Relaxed structures: Fm-3m BaO(100) on P-3m1 Sm2O2S(0001)

5 cells of BaO(100) on 6 of Sm2O2S(0001), with [011] along [11-20]; the film is strained by +3.7% and −0.2% in the plane and −0.9% along its normal. The learned potential PET-MAD placed the film on the substrate, for up to three pairs of terminations. DFT then relaxed up to 6 Å on each side of the interface, with the rest of the substrate held and the rest of the film rigid, and the same atoms of each slab alone.

The interface (35 Ba, 71 O, 18 S and 36 Sm atoms), relaxed in r2SCAN+rVV10:
160
Lattice="3.8919 0 0 0 20.223 0 0 0 50.4" pbc="T T F"
O 3.891 2.246 6.625
O 1.945 5.616 6.625
O 3.891 8.987 6.625
O 1.945 12.357 6.625
O 3.891 15.728 6.625
O 1.945 19.098 6.625
Sm 1.945 1.122 7.181
Sm 3.891 4.492 7.181
Sm 1.945 7.863 7.181
Sm 3.891 11.233 7.181
Sm 1.945 14.604 7.181
Sm 3.891 17.974 7.181
S 3.889 0.001 9.03
S 1.944 3.371 9.03
S 3.889 6.742 9.03
S 1.944 10.112 9.03
S 3.889 13.483 9.03
S 1.944 16.853 9.03
Sm 3.888 2.245 10.876
Sm 1.942 5.616 10.876
Sm 3.888 8.986 10.876
Sm 1.942 12.357 10.876
Sm 3.888 15.727 10.876
Sm 1.942 19.098 10.876
O 1.946 1.123 11.412
O 0 4.494 11.412
O 1.946 7.864 11.412
O 0 11.235 11.412
O 1.946 14.605 11.412
O 0 17.976 11.412
O 0 2.247 13.147
O 1.946 5.617 13.147
O 0 8.988 13.147
O 1.946 12.358 13.147
O 0 15.729 13.147
O 1.946 19.099 13.147
Sm 1.946 1.123 13.75
Sm 0 4.494 13.75
Sm 1.946 7.864 13.75
Sm 0 11.235 13.75
Sm 1.946 14.605 13.75
Sm 0 17.976 13.75
S 0 0 15.64
S 1.946 3.37 15.64
S 0 6.741 15.64
S 1.946 10.111 15.64
S 0 13.482 15.64
S 1.946 16.852 15.64
Sm 0 2.247 17.529
Sm 1.946 5.617 17.529
Sm 0 8.988 17.529
Sm 1.946 12.358 17.529
Sm 0 15.729 17.529
Sm 1.946 19.099 17.529
O 1.946 1.123 18.132
O 0 4.494 18.132
O 1.946 7.864 18.132
O 0 11.235 18.132
O 1.946 14.605 18.132
O 0 17.976 18.132
O 0 2.247 19.867
O 1.946 5.617 19.867
O 0 8.988 19.867
O 1.946 12.358 19.867
O 0 15.729 19.867
O 1.946 19.099 19.867
Sm 3.889 11.224 20.43
Sm 1.946 14.613 20.426
Sm 1.949 1.131 20.485
Sm 0.001 4.499 20.511
Sm 1.946 7.842 20.507
Sm 3.891 17.989 20.455
S 1.93 10.178 22.309
S 3.889 13.502 22.258
S 1.937 16.839 22.322
S 1.963 3.331 22.396
S 0.012 20.143 22.389
S 0.003 6.792 22.476
Sm 1.967 12.433 24.067
Sm 3.839 15.675 24.116
Sm 3.866 2.192 24.227
Sm 3.825 9.14 24.201
Sm 2.03 18.98 24.31
Sm 2.138 5.685 24.72
O 0.032 11.442 24.82
O 1.858 14.611 24.784
O 1.881 0.96 24.896
O 1.878 8.195 24.943
O 0.094 17.807 24.89
O 0.195 4.33 24.964
O 2.34 5.92 26.892
Ba 0.769 0.224 27.583
Ba 1.348 8.37 27.588
Ba 0.795 12.336 27.584
Ba 1.23 16.299 27.556
Ba 0.531 4.108 27.652
O 2.52 18.563 27.724
O 2.6 2.243 27.829
O 3.217 10.094 27.773
O 3.136 14.387 27.793
O 0.945 12.261 30.24
O 0.815 0.237 30.345
O 0.976 8.182 30.327
Ba 2.946 10.296 30.347
Ba 2.92 14.361 30.34
O 0.98 16.349 30.26
Ba 2.947 18.381 30.27
Ba 2.712 2.149 30.367
O 0.894 4.379 30.39
Ba 2.851 6.227 30.417
Ba 0.923 0.179 33.07
O 2.869 2.201 33.07
Ba 0.923 4.224 33.07
O 2.869 6.246 33.07
Ba 0.923 8.268 33.07
O 2.869 10.291 33.07
Ba 0.923 12.313 33.07
O 2.869 14.335 33.07
Ba 0.923 16.358 33.07
O 2.869 18.38 33.07
O 0.923 0.179 35.803
Ba 2.869 2.201 35.803
O 0.923 4.224 35.803
Ba 2.869 6.246 35.803
O 0.923 8.268 35.803
Ba 2.869 10.291 35.803
O 0.923 12.313 35.803
Ba 2.869 14.335 35.803
O 0.923 16.358 35.803
Ba 2.869 18.38 35.803
Ba 0.923 0.179 38.536
O 2.869 2.201 38.536
Ba 0.923 4.224 38.536
O 2.869 6.246 38.536
Ba 0.923 8.268 38.536
O 2.869 10.291 38.536
Ba 0.923 12.313 38.536
O 2.869 14.335 38.536
Ba 0.923 16.358 38.536
O 2.869 18.38 38.536
O 0.911 0.18 41.344
Ba 2.874 2.205 41.286
O 0.911 4.225 41.344
Ba 2.874 6.25 41.286
O 0.911 8.269 41.344
Ba 2.874 10.294 41.286
O 0.911 12.314 41.344
Ba 2.874 14.339 41.286
O 0.911 16.358 41.344
Ba 2.874 18.384 41.286
O 2.861 2.19 43.851
O 2.861 6.235 43.851
O 2.861 10.279 43.851
O 2.861 14.324 43.851
O 2.861 18.368 43.851
Ba 0.922 0.178 43.974
Ba 0.922 4.222 43.974
Ba 0.922 8.267 43.974
Ba 0.922 12.312 43.974
Ba 0.922 16.356 43.974

The strained slab of Fm-3m BaO(100) alone (35 Ba and 35 O atoms), relaxed in r2SCAN+rVV10:
70
Lattice="3.8919 0 0 0 20.223 0 0 0 30.24" pbc="T T F"
Ba 0.909 0.267 6.961
Ba 0.899 4.314 6.961
Ba 0.897 8.357 6.961
Ba 0.899 12.403 6.959
Ba 0.904 16.447 6.963
O 2.863 2.195 7.086
O 2.861 6.238 7.084
O 2.854 10.283 7.084
O 2.863 14.325 7.084
O 2.866 18.373 7.084
O 0.911 0.253 9.575
Ba 2.857 2.287 9.646
O 0.906 4.3 9.576
Ba 2.848 6.33 9.648
O 0.905 8.344 9.574
Ba 2.847 10.376 9.646
O 0.907 12.389 9.576
Ba 2.851 14.418 9.648
O 0.912 16.432 9.575
Ba 2.851 18.465 9.648
Ba 0.911 0.256 12.395
O 2.857 2.279 12.395
Ba 0.911 4.301 12.395
O 2.857 6.323 12.395
Ba 0.911 8.345 12.395
O 2.857 10.368 12.395
Ba 0.911 12.39 12.395
O 2.857 14.412 12.395
Ba 0.911 16.435 12.395
O 2.857 18.457 12.395
O 0.911 0.256 15.128
Ba 2.857 2.279 15.128
O 0.911 4.301 15.128
Ba 2.857 6.323 15.128
O 0.911 8.345 15.128
Ba 2.857 10.368 15.128
O 0.911 12.39 15.128
Ba 2.857 14.412 15.128
O 0.911 16.435 15.128
Ba 2.857 18.457 15.128
Ba 0.911 0.256 17.861
O 2.857 2.279 17.861
Ba 0.911 4.301 17.861
O 2.857 6.323 17.861
Ba 0.911 8.345 17.861
O 2.857 10.368 17.861
Ba 0.911 12.39 17.861
O 2.857 14.412 17.861
Ba 0.911 16.435 17.861
O 2.857 18.457 17.861
Ba 2.862 2.282 20.611
Ba 2.862 6.327 20.611
Ba 2.862 10.371 20.611
Ba 2.862 14.416 20.611
Ba 2.862 18.461 20.611
O 0.899 0.257 20.669
O 0.899 4.302 20.669
O 0.899 8.346 20.669
O 0.899 12.391 20.669
O 0.899 16.436 20.669
O 2.849 2.267 23.176
O 2.849 6.312 23.176
O 2.849 10.356 23.176
O 2.849 14.401 23.176
O 2.849 18.445 23.176
Ba 0.91 0.255 23.299
Ba 0.91 4.299 23.299
Ba 0.91 8.344 23.299
Ba 0.91 12.389 23.299
Ba 0.91 16.433 23.299
